Relaxed structures: P63mc AlN(11-20) on P-3m1 La2O3(01-11)

3 cells of AlN(11-20) on 3 of La2O3(01-11), with [1-101] along [1-213]; the film is strained by +4.2% and −1.8% in the plane and −0.3% along its normal. The learned potential PET-MAD placed the film on the substrate, for up to three pairs of terminations. DFT then relaxed up to 6 Å on each side of the interface, with the rest of the substrate held and the rest of the film rigid, and the same atoms of each slab alone.

The strained slab of P63mc AlN(11-20) alone (72 Al and 72 N atoms), relaxed in r2SCAN+rVV10:
144
Lattice="-1.9621 6.9629 0 -11.7723 0 0 0 0 30.24" pbc="T T F"
N -10.133 0.997 6.65
N -7.011 1.381 6.649
N -2.938 3.318 6.65
N -11.589 3.702 6.649
N -7.517 5.639 6.65
N -4.395 6.023 6.649
Al -11.654 1.921 6.813
Al -8.67 2.029 6.816
Al -4.46 4.242 6.813
Al -1.475 4.35 6.816
Al -9.038 6.563 6.813
Al -6.054 6.671 6.816
Al -5.959 1.845 8.112
Al -2.799 2.205 8.118
Al -10.537 4.166 8.112
Al -7.377 4.526 8.118
Al -3.343 6.487 8.112
Al -11.955 6.847 8.118
N -4.238 0.979 8.158
N -1.062 1.365 8.151
N -8.817 3.3 8.158
N -5.64 3.685 8.15
N -1.623 5.621 8.158
N -10.218 6.006 8.151
N -10.108 0.955 9.708
N -6.94 1.366 9.707
Al -11.829 1.829 9.722
Al -8.677 2.213 9.723
N -2.913 3.276 9.708
N -11.518 3.688 9.707
Al -4.635 4.15 9.722
Al -1.483 4.534 9.723
N -7.492 5.597 9.708
N -4.324 6.008 9.707
Al -9.213 6.471 9.722
Al -6.061 6.855 9.723
N -4.223 0.967 11.258
N -1.058 1.359 11.256
Al -5.948 1.827 11.252
Al -2.786 2.213 11.254
N -8.802 3.288 11.258
N -5.636 3.68 11.256
Al -10.526 4.148 11.252
Al -7.364 4.534 11.254
N -1.607 5.609 11.258
N -10.214 6.002 11.256
Al -3.332 6.469 11.252
Al -11.942 6.855 11.254
N -10.108 0.965 12.802
N -6.943 1.358 12.802
Al -11.833 1.825 12.802
Al -8.671 2.215 12.802
N -2.913 3.286 12.802
N -11.521 3.679 12.802
Al -4.639 4.146 12.802
Al -1.476 4.536 12.802
N -7.492 5.607 12.802
N -4.327 6 12.802
Al -9.217 6.467 12.802
Al -6.055 6.857 12.802
N -4.222 0.965 14.347
N -1.057 1.358 14.347
Al -5.947 1.825 14.347
Al -2.784 2.215 14.348
N -8.8 3.286 14.347
N -5.635 3.679 14.347
Al -10.525 4.146 14.347
Al -7.363 4.536 14.348
N -1.605 5.607 14.347
N -10.213 6 14.347
Al -3.331 6.467 14.347
Al -11.941 6.857 14.348
N -10.108 0.965 15.893
N -6.943 1.358 15.893
Al -11.833 1.825 15.893
Al -8.671 2.215 15.893
N -2.913 3.286 15.893
N -11.521 3.679 15.893
Al -4.639 4.146 15.893
Al -1.476 4.536 15.893
N -7.492 5.607 15.893
N -4.327 6 15.893
Al -9.217 6.467 15.893
Al -6.055 6.857 15.893
N -4.222 0.965 17.439
N -1.057 1.358 17.439
Al -5.947 1.825 17.439
Al -2.784 2.215 17.439
N -8.8 3.286 17.439
N -5.635 3.679 17.439
Al -10.525 4.146 17.439
Al -7.363 4.536 17.439
N -1.605 5.607 17.439
N -10.213 6 17.439
Al -3.331 6.467 17.439
Al -11.941 6.857 17.439
N -10.11 0.968 18.98
N -6.945 1.359 18.981
Al -11.833 1.828 18.979
Al -8.671 2.212 18.98
N -2.916 3.288 18.98
N -11.523 3.679 18.981
Al -4.639 4.149 18.979
Al -1.477 4.533 18.98
N -7.494 5.609 18.98
N -4.329 6 18.981
Al -9.217 6.47 18.979
Al -6.055 6.854 18.98
N -4.223 0.956 20.526
N -1.054 1.367 20.526
Al -5.944 1.83 20.506
Al -2.791 2.214 20.509
N -8.801 3.277 20.526
N -5.633 3.688 20.526
Al -10.522 4.151 20.506
Al -7.369 4.535 20.509
N -1.607 5.598 20.526
N -10.211 6.009 20.526
Al -3.328 6.472 20.506
Al -11.947 6.856 20.509
N -10.126 0.982 22.076
N -6.949 1.364 22.084
Al -11.846 1.848 22.117
Al -8.685 2.206 22.113
N -2.932 3.303 22.076
N -11.527 3.685 22.084
Al -4.652 4.168 22.117
Al -1.491 4.527 22.113
N -7.51 5.624 22.076
N -4.333 6.006 22.084
Al -9.23 6.489 22.117
Al -6.069 6.848 22.113
Al -5.768 1.926 23.411
Al -2.788 2.029 23.41
Al -10.347 4.247 23.411
Al -7.366 4.35 23.41
Al -3.152 6.568 23.411
Al -11.944 6.671 23.41
N -4.251 1.001 23.574
N -1.132 1.383 23.573
N -8.829 3.322 23.574
N -5.71 3.704 23.573
N -1.635 5.643 23.574
N -10.288 6.026 23.573
